Relaxed structures from a DFT study of Zr on Cl's site in free-standing monolayer ZrNCl (β)

They can include metastable forms and reference structures, such as a clean host or a free molecule. Learned potentials proposed many of the starting structures, and made any amorphous part.

A slab (Cl53N54Zr55, charge +1, net moment 2 μB), relaxed in HSE06:
162
Lattice="16.2183 9.3637 0 -16.2183 9.3637 0 0 0 22" pbc="T T F"
Cl -0.018 2.07 7.684
Cl 3.605 2.085 7.686
Cl -5.402 5.182 7.705
Cl -1.808 5.165 7.713
Cl 1.806 5.202 7.686
Cl 5.424 5.212 7.696
Cl 9.035 5.223 7.713
Cl -10.816 8.324 7.688
Cl -7.206 8.32 7.692
Cl -3.603 8.303 7.698
Cl -0.002 8.32 7.688
Cl 3.617 8.328 7.691
Cl 7.239 8.335 7.713
Cl 10.852 8.347 7.745
Cl 14.398 8.34 7.722
Cl -5.401 11.447 7.698
Cl -1.806 11.439 7.695
Cl 1.8 11.449 7.692
Cl 5.411 11.448 7.698
Cl 9.026 11.438 7.716
Cl 12.619 11.421 7.721
Cl -9 11.453 7.691
Cl -3.602 14.582 7.716
Cl -0.015 14.579 7.705
Cl 3.587 14.577 7.698
Cl 7.201 14.565 7.695
Cl 1.766 17.7 7.713
Zr 1.817 1.054 9.473
Zr -3.611 4.149 9.511
Zr 0.02 4.168 9.473
Zr 3.617 4.169 9.483
Zr 7.218 4.169 9.491
Zr -12.622 7.288 9.49
Zr -9.018 7.289 9.482
Zr -5.409 7.277 9.487
Zr -1.802 7.274 9.49
Zr 1.813 7.288 9.476
Zr 5.417 7.288 9.491
Zr 9.024 7.291 9.516
Zr -10.802 10.411 9.476
Zr -7.203 10.405 9.483
Zr -3.604 10.393 9.487
Zr 0.002 10.394 9.482
Zr 3.607 10.408 9.483
Zr 7.211 10.409 9.499
Zr 10.817 10.413 9.534
Zr 14.412 10.402 9.486
Zr -5.4 13.526 9.499
Zr -1.804 13.508 9.486
Zr 1.795 13.526 9.486
Zr 5.396 13.531 9.487
Zr 8.994 13.532 9.487
Zr -3.594 16.647 9.533
Zr -0.014 16.647 9.511
N 1.804 3.123 9.924
N 5.415 3.127 9.932
N -10.825 6.25 9.938
N -7.216 6.246 9.935
N -3.606 6.222 9.945
N 0.008 6.249 9.926
N 3.613 6.247 9.932
N 7.224 6.252 9.949
N -1.802 9.349 9.938
N -12.605 9.368 9.926
N -9.007 9.368 9.931
N -5.406 9.356 9.936
N 1.807 9.365 9.931
N 5.412 9.368 9.941
N -7.202 12.488 9.941
N -3.605 12.475 9.943
N -0.001 12.476 9.935
N 3.598 12.489 9.936
N 7.2 12.489 9.943
N 1.783 15.615 9.945
N -0.04 0.043 9.958
N -1.785 3.065 9.958
N 9.027 9.376 9.971
N 12.652 9.385 10.022
N 10.801 12.489 9.957
N -5.387 15.614 9.971
N -1.804 15.595 9.956
N -7.226 4.174 11.642
N 0.033 4.196 11.622
N 3.608 4.164 11.633
N 7.212 4.165 11.643
N -12.631 7.292 11.648
N -9.02 7.289 11.635
N -5.408 7.278 11.638
N -1.803 7.264 11.648
N 1.814 7.287 11.633
N 5.411 7.285 11.643
N -14.371 10.415 11.623
N -10.803 10.413 11.634
N -7.205 10.404 11.636
N -3.602 10.391 11.64
N 0.001 10.393 11.635
N 3.605 10.407 11.636
N -1.8 13.504 11.641
N 1.796 13.526 11.638
N 5.395 13.534 11.641
N -3.613 4.15 11.67
N 9.02 7.288 11.667
N 7.206 10.41 11.651
N 10.815 10.429 11.7
N -5.402 13.521 11.651
N -3.581 16.636 11.7
N -0.015 16.645 11.67
Zr 1.796 3.118 12.084
Zr 5.407 3.13 12.084
Zr -5.442 3.158 12.094
Zr -1.738 3.198 12.073
Zr -10.821 6.25 12.088
Zr -3.615 6.241 12.093
Zr 3.612 6.239 12.084
Zr 7.21 6.243 12.097
Zr -7.222 6.256 12.086
Zr 0.023 6.264 12.079
Zr 12.558 9.332 12.142
Zr -16.12 9.381 12.073
Zr -12.585 9.373 12.079
Zr -9.007 9.369 12.084
Zr -5.408 9.359 12.087
Zr -1.8 9.352 12.088
Zr 1.809 9.364 12.084
Zr 5.402 9.365 12.091
Zr 8.995 9.371 12.117
N 14.381 10.384 12.051
Zr -7.209 12.48 12.091
Zr -3.606 12.465 12.094
Zr 0.004 12.466 12.086
Zr 3.599 12.486 12.087
Zr 7.189 12.493 12.094
Zr -5.407 15.589 12.117
Zr -1.788 15.557 12.094
Zr 1.795 15.598 12.093
Cl 3.584 2.082 13.892
Cl -9.023 5.213 13.884
Cl -5.423 5.217 13.895
Cl -1.766 5.15 13.925
Cl 1.794 5.184 13.892
Cl 5.404 5.201 13.886
Cl -10.815 8.331 13.884
Cl -7.212 8.324 13.881
Cl -3.602 8.307 13.887
Cl 0.005 8.317 13.884
Cl 3.603 8.322 13.883
Cl 7.202 8.329 13.897
Cl 10.801 8.317 13.936
Cl -14.442 8.381 13.925
Cl -9.012 11.444 13.883
Cl -5.405 11.432 13.886
Cl -1.799 11.428 13.884
Cl 1.801 11.441 13.881
Cl 5.396 11.452 13.886
Cl 8.986 11.467 13.901
Cl -3.597 14.533 13.901
Cl 0.004 14.544 13.895
Cl -7.207 14.558 13.897
Cl 3.591 14.576 13.887
Zr -1.435 1.253 14.316
Cl 12.43 11.526 14.255
Cl -1.822 17.489 14.257

A slab (Cl53N54Zr55, charge +1), relaxed in HSE06:
162
Lattice="16.2183 9.3637 0 -16.2183 9.3637 0 0 0 22" pbc="T T F"
Cl -3.598 2.084 7.544
Cl -5.43 5.208 7.534
Cl -1.808 5.207 7.528
Cl 9.016 5.205 7.546
Cl -3.62 8.341 7.526
Cl 0.01 8.332 7.54
Cl 7.21 8.325 7.539
Cl 10.823 8.327 7.54
Cl -5.416 11.46 7.544
Cl -1.794 11.457 7.546
Cl 8.999 11.452 7.539
Cl 0.014 2.07 7.557
Cl 1.814 5.201 7.568
Cl 5.401 5.187 7.559
Cl -14.396 8.345 7.609
Cl -10.855 8.343 7.596
Cl -7.24 8.338 7.551
Cl 3.6 8.308 7.558
Cl -12.621 11.429 7.6
Cl 1.807 11.412 7.57
Cl 5.392 11.444 7.555
Cl -9.041 11.454 7.575
Cl -3.584 14.58 7.551
Cl 0.02 14.569 7.569
Cl 3.593 14.566 7.577
Cl 7.173 14.581 7.559
Cl -1.76 17.697 7.574
Zr -1.802 1.049 9.343
Zr -7.22 4.169 9.333
Zr -3.619 4.169 9.325
Zr -0.021 4.174 9.324
Zr 7.213 4.171 9.347
Zr -5.43 7.292 9.325
Zr -1.839 7.308 9.3
Zr 5.437 7.292 9.323
Zr 9.03 7.292 9.332
Zr -7.215 10.414 9.344
Zr -3.614 10.423 9.326
Zr 0.001 10.387 9.348
Zr 7.211 10.415 9.333
Zr 10.813 10.411 9.329
Zr -5.401 13.537 9.337
Zr -1.792 13.526 9.344
Zr -3.588 16.652 9.345
Zr 1.808 1.048 9.42
Zr 3.597 4.154 9.372
Zr -9.03 7.288 9.358
Zr 1.802 7.262 9.355
Zr -10.818 10.415 9.39
Zr 3.602 10.383 9.357
Zr 1.803 13.503 9.354
Zr 5.394 13.521 9.355
Zr 0.017 16.648 9.378
Zr 3.592 16.645 9.394
N 0.03 0.043 9.829
N -5.416 3.128 9.777
N -1.795 3.129 9.782
N 1.768 3.096 9.78
N 5.387 3.144 9.832
N -7.227 6.25 9.786
N -3.629 6.248 9.763
N 3.634 6.24 9.797
N 7.231 6.246 9.785
N -0.033 6.279 9.766
N 10.828 6.252 9.79
N 1.802 9.307 9.825
N -9.02 9.372 9.812
N -5.414 9.374 9.781
N -1.813 9.383 9.775
N 5.412 9.369 9.789
N 9.013 9.372 9.782
N 12.613 9.367 9.786
N -7.208 12.497 9.795
N -3.601 12.498 9.787
N 0.001 12.464 9.801
N 3.602 12.46 9.809
N 7.2 12.491 9.791
N -1.782 15.61 9.803
N 1.805 15.585 9.822
N 5.382 15.607 9.823
N -12.623 9.377 9.883
N -7.212 4.166 11.486
N -3.614 4.17 11.473
N -0.042 4.241 11.498
N 7.215 4.175 11.503
N -9.02 7.283 11.505
N -5.424 7.291 11.479
N -1.86 7.314 11.458
N 5.454 7.302 11.479
N 9.029 7.294 11.487
N -10.794 10.427 11.541
N -7.206 10.414 11.495
N -3.613 10.416 11.482
N 0.006 10.377 11.502
N 3.596 10.373 11.511
N 7.214 10.411 11.488
N 10.812 10.416 11.487
N 14.383 10.42 11.494
N -5.4 13.536 11.491
N -1.794 13.521 11.498
N 1.8 13.495 11.508
N 5.398 13.514 11.509
N 0.017 16.624 11.53
N -3.587 16.653 11.501
N 3.591 4.193 11.587
N 1.803 7.185 11.566
N 3.581 16.631 11.563
Zr -5.408 3.133 11.929
Zr -1.804 3.122 11.928
Zr 1.735 3.214 11.932
Zr -7.216 6.244 11.938
Zr -3.638 6.244 11.92
Zr -0.095 6.29 11.882
Zr 3.684 6.275 11.905
Zr 7.246 6.259 11.941
Zr 10.828 6.252 11.942
Zr -5.408 9.37 11.933
Zr -1.827 9.378 11.932
Zr 5.426 9.374 11.943
Zr 9.018 9.375 11.936
Zr 12.598 9.373 11.937
N -14.384 10.405 11.86
Zr -7.193 12.494 11.944
Zr -3.604 12.492 11.939
Zr -0.004 12.461 11.949
Zr 7.212 12.487 11.943
Zr 5.436 3.154 11.968
Zr -12.555 9.331 11.991
Zr 1.798 9.33 11.968
Zr -8.992 9.366 11.959
Zr 16.149 9.37 11.959
Zr 3.603 12.46 11.958
Zr -1.793 15.597 11.953
Zr 1.788 15.559 11.957
Zr 5.406 15.587 11.971
Cl -3.581 2.099 13.746
Cl -5.41 5.208 13.729
Cl -1.818 5.218 13.727
Cl 9.024 5.217 13.738
Cl -7.201 8.328 13.739
Cl -3.616 8.328 13.726
Cl -0.018 8.279 13.741
Cl 3.61 8.274 13.749
Cl 7.222 8.329 13.737
Cl 10.816 8.335 13.738
Cl -1.807 11.434 13.737
Cl 5.409 11.427 13.745
Cl -5.399 11.453 13.735
Cl 9.016 11.45 13.733
Cl -3.597 14.57 13.742
Cl 7.212 14.554 13.745
Cl 5.408 5.223 13.764
Cl -10.776 8.277 13.773
Cl 14.416 8.361 13.774
Cl 1.797 11.407 13.75
Cl -8.974 11.468 13.754
Cl 0 14.543 13.762
Cl 3.591 14.538 13.765
Cl -12.325 11.234 14.043
Zr 1.389 1.508 14.143
Cl 1.757 17.674 14.09
Cl 1.395 3.989 14.474

A slab (Cl53N54Zr55, charge +1), relaxed in HSE06:
162
Lattice="16.2183 9.3637 0 -16.2183 9.3637 0 0 0 22" pbc="T T F"
Cl 3.602 2.08 7.533
Cl 1.8 5.201 7.533
Cl 5.428 5.215 7.522
Cl -10.812 8.307 7.545
Cl -0.015 8.331 7.546
Cl 3.616 8.35 7.526
Cl -8.981 11.442 7.525
Cl -0.017 2.072 7.562
Cl -5.407 5.177 7.59
Cl -1.824 5.188 7.588
Cl -7.199 8.307 7.552
Cl -3.598 8.296 7.573
Cl 14.403 8.339 7.629
Cl 7.24 8.352 7.553
Cl 10.858 8.35 7.612
Cl -5.374 11.44 7.56
Cl -1.805 11.415 7.583
Cl 12.621 11.426 7.63
Cl 1.792 11.461 7.552
Cl 5.418 11.475 7.56
Cl 9.038 11.469 7.601
Cl -7.168 14.579 7.552
Cl -3.57 14.578 7.601
Cl -0.022 14.577 7.589
Cl 3.584 14.584 7.572
Cl 7.182 14.578 7.583
Cl 1.78 17.675 7.588
Zr 1.817 1.049 9.337
Zr 0.014 4.17 9.338
Zr 3.622 4.172 9.317
Zr 7.229 4.175 9.32
Zr -5.436 7.283 9.345
Zr 1.834 7.308 9.303
Zr 5.428 7.294 9.32
Zr -10.775 10.419 9.302
Zr -7.191 10.408 9.333
Zr 3.616 10.417 9.333
Zr 1.787 13.5 9.344
Zr -3.597 4.144 9.408
Zr -7.212 4.169 9.383
Zr -9.035 7.289 9.357
Zr -1.808 7.256 9.369
Zr 9.027 7.293 9.358
Zr -3.594 10.384 9.369
Zr -0.008 10.38 9.357
Zr 7.213 10.421 9.36
Zr 10.819 10.412 9.419
Zr 14.408 10.399 9.44
Zr -5.389 13.521 9.359
Zr -1.798 13.519 9.382
Zr 5.394 13.545 9.369
Zr -3.594 16.649 9.419
Zr -0.012 16.662 9.407
Zr 3.578 16.656 9.368
N -0.009 0.052 9.808
N -1.761 3.087 9.81
N 1.794 3.117 9.784
N 5.424 3.135 9.754
N -7.239 6.245 9.813
N -3.636 6.23 9.819
N -10.866 6.273 9.836
N 0.027 6.279 9.772
N 3.625 6.252 9.754
N 7.223 6.251 9.776
N -1.803 9.302 9.836
N -12.569 9.369 9.771
N -8.988 9.362 9.779
N -5.398 9.361 9.799
N 1.811 9.384 9.78
N 5.414 9.375 9.786
N 9.013 9.377 9.824
N -7.195 12.486 9.786
N -3.59 12.466 9.824
N -0.013 12.457 9.813
N 3.606 12.493 9.799
N 7.199 12.507 9.824
N -5.394 15.602 9.824
N 1.776 15.585 9.818
N -5.388 3.139 9.867
N 12.622 9.368 9.911
N -1.778 15.613 9.866
N -7.215 4.172 11.537
N 0.045 4.248 11.505
N 3.62 4.171 11.457
N 7.222 4.17 11.473
N -9.043 7.292 11.512
N -5.454 7.298 11.499
N 1.86 7.312 11.458
N 5.42 7.291 11.473
N 9.005 7.28 11.501
N -14.318 10.4 11.504
N -10.758 10.44 11.458
N -7.2 10.409 11.489
N -3.59 10.375 11.522
N -0.008 10.371 11.512
N 3.612 10.409 11.49
N 7.198 10.419 11.511
N -5.398 13.509 11.511
N -1.797 13.514 11.536
N 1.791 13.477 11.498
N 5.388 13.552 11.522
N -3.577 4.181 11.617
N -1.808 7.184 11.58
N 10.78 10.424 11.567
N -3.603 16.609 11.567
N 0.03 16.659 11.615
N 3.516 16.692 11.579
Zr 1.803 3.122 11.916
Zr 5.421 3.151 11.914
Zr 3.637 6.241 11.914
Zr 7.211 6.244 11.931
Zr -3.681 6.264 11.925
Zr 0.093 6.285 11.887
Zr -16.135 9.407 11.949
Zr -12.53 9.423 11.887
Zr -8.994 9.38 11.938
Zr 1.824 9.37 11.938
Zr 5.407 9.363 11.941
N 14.377 10.38 11.876
Zr -7.208 12.486 11.94
Zr 1.782 15.529 11.924
Zr -5.425 3.144 12.007
Zr -1.724 3.17 11.95
Zr -10.847 6.266 11.981
Zr -7.246 6.256 11.965
Zr -1.799 9.322 11.982
Zr 12.531 9.315 12.041
Zr -5.415 9.372 11.955
Zr 8.982 9.362 11.973
Zr -0.007 12.446 11.965
Zr -3.603 12.463 11.971
Zr 3.606 12.473 11.955
Zr 7.19 12.496 11.971
Zr -5.422 15.582 11.973
Zr -1.792 15.578 12.006
Cl 3.627 2.102 13.723
Cl 1.832 5.211 13.723
Cl 5.413 5.206 13.722
Cl 3.615 8.321 13.729
Cl 7.184 8.32 13.744
Cl -9.007 11.456 13.729
Cl -7.223 14.546 13.744
Cl -9.041 5.229 13.765
Cl -5.406 5.225 13.79
Cl -7.224 8.336 13.751
Cl -3.608 8.275 13.765
Cl 0.022 8.275 13.753
Cl 10.704 8.26 13.779
Cl -10.843 8.367 13.752
Cl -5.409 11.426 13.752
Cl -1.794 11.406 13.764
Cl 1.805 11.425 13.751
Cl 5.388 11.451 13.752
Cl 8.963 11.466 13.777
Cl -3.609 14.514 13.777
Cl 0.019 14.555 13.789
Cl 3.56 14.587 13.764
Zr -1.255 1.352 14.116
Cl 14.073 8.227 14.07
Cl 12.363 11.191 14.072
Cl -1.335 3.86 14.478
Cl -15.341 9.39 14.474

A slab (Cl53N54Zr55, net moment 1 μB), relaxed in HSE06:
162
Lattice="16.2183 9.3637 0 -16.2183 9.3637 0 0 0 22" pbc="T T F"
Cl -0.016 2.072 7.711
Cl 3.609 2.086 7.704
Cl -5.403 5.186 7.72
Cl -1.808 5.173 7.728
Cl 1.809 5.204 7.704
Cl 5.422 5.211 7.717
Cl 9.03 5.22 7.73
Cl -10.812 8.323 7.704
Cl -7.206 8.322 7.707
Cl -3.603 8.309 7.711
Cl -0.001 8.324 7.705
Cl 3.617 8.326 7.709
Cl 7.234 8.331 7.729
Cl -5.403 11.449 7.715
Cl -1.807 11.441 7.71
Cl 1.802 11.447 7.707
Cl 5.411 11.445 7.715
Cl 9.022 11.438 7.731
Cl 12.623 11.417 7.75
Cl -9.001 11.454 7.708
Cl -3.604 14.579 7.731
Cl -0.013 14.577 7.721
Cl 3.592 14.574 7.711
Cl 7.202 14.564 7.709
Cl 1.773 17.697 7.728
Cl 10.844 8.342 7.762
Cl 14.396 8.344 7.75
Zr 1.82 1.053 9.503
Zr -3.609 4.152 9.536
Zr 0.02 4.172 9.503
Zr 3.612 4.167 9.516
Zr 7.217 4.168 9.521
Zr -12.622 7.286 9.516
Zr -9.016 7.288 9.508
Zr -5.409 7.282 9.511
Zr -1.803 7.276 9.516
Zr 1.814 7.288 9.506
Zr 5.416 7.288 9.521
Zr 9.02 7.289 9.545
Zr -10.802 10.412 9.505
Zr -7.206 10.407 9.511
Zr -3.604 10.395 9.514
Zr 0.002 10.397 9.509
Zr 3.607 10.406 9.511
Zr 7.212 10.406 9.527
Zr -5.402 13.528 9.528
Zr -1.806 13.508 9.513
Zr 1.799 13.523 9.512
Zr 5.398 13.531 9.514
Zr 8.993 13.532 9.513
Zr -0.011 16.648 9.537
Zr 10.814 10.414 9.56
Zr 14.407 10.4 9.553
Zr -3.595 16.642 9.561
N 1.8 3.12 9.949
N 0.008 6.26 9.947
N -12.594 9.363 9.947
N -0.03 0.048 9.971
N -5.419 3.133 9.973
N -1.774 3.075 9.971
N 5.413 3.13 9.956
N -7.212 6.247 9.954
N -3.611 6.228 9.963
N 3.616 6.245 9.956
N 7.218 6.247 9.973
N -10.822 6.251 9.958
N 10.825 6.252 9.993
N -9.008 9.365 9.952
N -5.407 9.363 9.956
N -1.799 9.352 9.958
N 1.805 9.364 9.953
N 5.41 9.369 9.963
N 9.025 9.371 9.992
N 12.628 9.37 10.04
N -7.201 12.487 9.964
N -3.61 12.473 9.963
N 0.001 12.48 9.954
N 3.604 12.485 9.956
N 7.196 12.485 9.962
N -1.798 15.591 9.974
N 1.786 15.607 9.963
N -7.224 4.178 11.666
N -3.628 4.166 11.69
N 0.032 4.197 11.651
N 3.611 4.165 11.664
N 7.208 4.167 11.672
N -12.622 7.29 11.673
N -9.022 7.292 11.661
N -5.412 7.279 11.663
N -1.799 7.271 11.673
N 1.812 7.292 11.662
N 5.409 7.28 11.672
N 9.021 7.288 11.695
N -14.368 10.417 11.651
N -10.801 10.408 11.662
N -7.202 10.405 11.664
N -3.606 10.395 11.667
N 0.001 10.389 11.661
N 3.609 10.408 11.664
N 7.199 10.412 11.679
N 10.805 10.422 11.724
N -5.404 13.514 11.68
N -1.795 13.503 11.667
N 1.796 13.524 11.663
N 5.396 13.528 11.666
N -3.591 16.635 11.727
N -0.011 16.624 11.692
N 14.391 10.39 12.049
Zr 1.793 3.117 12.109
Zr 5.405 3.128 12.108
Zr -5.44 3.155 12.109
Zr -1.75 3.211 12.086
Zr -10.818 6.246 12.107
Zr -3.616 6.247 12.11
Zr 3.609 6.238 12.108
Zr 7.21 6.244 12.12
Zr -7.223 6.256 12.105
Zr 0.022 6.264 12.099
Zr 12.56 9.334 12.15
Zr -16.112 9.366 12.087
Zr -12.585 9.371 12.099
Zr -9.005 9.37 12.105
Zr -5.407 9.36 12.107
Zr -1.802 9.356 12.108
Zr 1.81 9.366 12.106
Zr 5.402 9.363 12.114
Zr 8.992 9.371 12.137
Zr -7.211 12.481 12.114
Zr -3.604 12.468 12.114
Zr 0.005 12.465 12.105
Zr 3.6 12.485 12.107
Zr 7.193 12.494 12.113
Zr -5.408 15.587 12.138
Zr -1.79 15.559 12.11
Zr 1.8 15.595 12.11
Cl 3.587 2.08 13.927
Cl -9.022 5.213 13.915
Cl -5.426 5.22 13.923
Cl 1.793 5.187 13.927
Cl 5.404 5.201 13.92
Cl -10.813 8.328 13.914
Cl -7.212 8.324 13.913
Cl -3.603 8.311 13.919
Cl 0.004 8.32 13.914
Cl 3.602 8.323 13.917
Cl 7.201 8.329 13.931
Cl -9.011 11.443 13.917
Cl -5.405 11.431 13.917
Cl -1.799 11.428 13.916
Cl 1.801 11.441 13.913
Cl 5.395 11.453 13.917
Cl 8.986 11.468 13.934
Cl -3.596 14.533 13.935
Cl 0.006 14.539 13.924
Cl -7.207 14.557 13.931
Cl 3.594 14.573 13.918
Cl -1.771 5.157 13.952
Cl 10.804 8.32 13.964
Cl -14.437 8.372 13.952
Zr -1.41 1.265 14.296
Cl 12.452 11.535 14.264
Cl -1.8 17.501 14.271

A slab (Cl53N54Zr55, net moment 1 μB), relaxed in HSE06:
162
Lattice="16.2183 9.3637 0 -16.2183 9.3637 0 0 0 22" pbc="T T F"
Cl -3.6 2.082 7.533
Cl 0.014 2.073 7.55
Cl -5.43 5.206 7.524
Cl -1.811 5.208 7.515
Cl -7.238 8.336 7.539
Cl -3.621 8.342 7.516
Cl 0.008 8.336 7.529
Cl 3.601 8.308 7.547
Cl 7.208 8.322 7.532
Cl 10.82 8.324 7.532
Cl 5.393 11.443 7.547
Cl 8.998 11.449 7.529
Cl -5.416 11.46 7.536
Cl -1.797 11.459 7.536
Cl -7.203 14.566 7.538
Cl -3.586 14.579 7.545
Cl 1.813 5.203 7.557
Cl 5.402 5.184 7.553
Cl -14.394 8.342 7.603
Cl -10.852 8.339 7.589
Cl -12.624 11.426 7.595
Cl 1.806 11.415 7.562
Cl -9.041 11.452 7.569
Cl 0.018 14.568 7.562
Cl 3.594 14.564 7.567
Cl 7.176 14.577 7.551
Cl -1.764 17.694 7.563
Zr -1.804 1.046 9.34
Zr -3.618 4.169 9.327
Zr -0.026 4.178 9.322
Zr -5.431 7.291 9.327
Zr -1.84 7.308 9.301
Zr 5.433 7.29 9.328
Zr 9.029 7.287 9.336
Zr -7.214 10.409 9.347
Zr -3.613 10.425 9.329
Zr -0.001 10.389 9.35
Zr 7.211 10.414 9.336
Zr 10.808 10.409 9.331
Zr -5.404 13.537 9.342
Zr -1.792 13.524 9.348
Zr 9 13.529 9.336
Zr -3.587 16.652 9.349
Zr 1.811 1.05 9.432
Zr 3.598 4.151 9.376
Zr 7.213 4.17 9.353
Zr -9.028 7.286 9.361
Zr 1.804 7.266 9.355
Zr -10.821 10.411 9.394
Zr 3.603 10.381 9.36
Zr 1.805 13.506 9.358
Zr 5.392 13.52 9.359
Zr 0.015 16.649 9.382
Zr 3.594 16.64 9.397
N 0.038 0.039 9.815
N -5.411 3.126 9.771
N -1.8 3.124 9.774
N 1.764 3.115 9.777
N 5.393 3.139 9.829
N -7.227 6.243 9.781
N 3.629 6.234 9.79
N 7.226 6.247 9.782
N -3.632 6.252 9.756
N -0.028 6.282 9.756
N 1.797 9.316 9.817
N -9.02 9.373 9.808
N -5.409 9.373 9.776
N -1.816 9.38 9.769
N 5.416 9.368 9.785
N 9.009 9.365 9.778
N 12.606 9.368 9.778
N -7.21 12.489 9.792
N -3.606 12.502 9.783
N 0.005 12.467 9.796
N 3.6 12.456 9.805
N 7.198 12.492 9.787
N -5.387 15.615 9.787
N -1.785 15.605 9.801
N 1.801 15.589 9.818
N 5.392 15.604 9.819
N -12.628 9.362 9.877
N -7.212 4.168 11.487
N -3.618 4.166 11.473
N -0.036 4.244 11.494
N 7.21 4.168 11.507
N -9.019 7.276 11.506
N -5.418 7.289 11.479
N -1.863 7.321 11.456
N 5.458 7.298 11.481
N 9.027 7.297 11.49
N -10.784 10.422 11.54
N -7.205 10.416 11.498
N -3.617 10.413 11.483
N 0.009 10.377 11.502
N 3.595 10.378 11.512
N 7.21 10.405 11.491
N 10.813 10.413 11.487
N 14.371 10.425 11.487
N -5.397 13.534 11.495
N -1.797 13.524 11.5
N 1.795 13.49 11.511
N 5.404 13.509 11.511
N -3.591 16.648 11.504
N 0.022 16.623 11.536
N 3.584 4.199 11.59
N 1.795 7.186 11.562
N 3.582 16.632 11.566
N -14.388 10.396 11.842
Zr -5.409 3.131 11.923
Zr -1.799 3.124 11.919
Zr 1.728 3.206 11.914
Zr -7.213 6.244 11.932
Zr -3.635 6.242 11.913
Zr -0.096 6.293 11.872
Zr 3.679 6.276 11.897
Zr 7.244 6.253 11.936
Zr 10.824 6.25 11.938
Zr -5.41 9.368 11.928
Zr -1.826 9.381 11.925
Zr 5.421 9.37 11.937
Zr 9.016 9.374 11.931
Zr 12.596 9.37 11.929
Zr 16.132 9.375 11.948
Zr -7.195 12.494 11.941
Zr -3.604 12.49 11.935
Zr -0.007 12.461 11.944
Zr 7.214 12.482 11.939
Zr -1.791 15.598 11.948
Zr 5.427 3.148 11.962
Zr -12.552 9.332 11.99
Zr 1.799 9.328 11.96
Zr -8.989 9.361 11.953
Zr 3.604 12.461 11.953
Zr 1.791 15.557 11.954
Zr 5.406 15.584 11.965
Cl -3.579 2.098 13.75
Cl -5.408 5.207 13.734
Cl -1.815 5.219 13.73
Cl 9.022 5.215 13.747
Cl -7.198 8.325 13.747
Cl -3.615 8.328 13.73
Cl -0.018 8.278 13.746
Cl 7.22 8.327 13.742
Cl 10.815 8.334 13.744
Cl -1.807 11.433 13.746
Cl 9.017 11.448 13.741
Cl -5.399 11.451 13.741
Cl -3.596 14.571 13.748
Cl 7.215 14.551 13.75
Cl 5.402 5.22 13.769
Cl -10.768 8.272 13.778
Cl 3.604 8.271 13.758
Cl 14.423 8.371 13.783
Cl 1.796 11.405 13.755
Cl 5.409 11.424 13.751
Cl -8.975 11.464 13.759
Cl -0.001 14.542 13.768
Cl 3.594 14.532 13.773
Cl -12.331 11.225 14.039
Zr 1.375 1.474 14.112
Cl 1.805 17.646 14.099
Cl 1.382 3.963 14.485
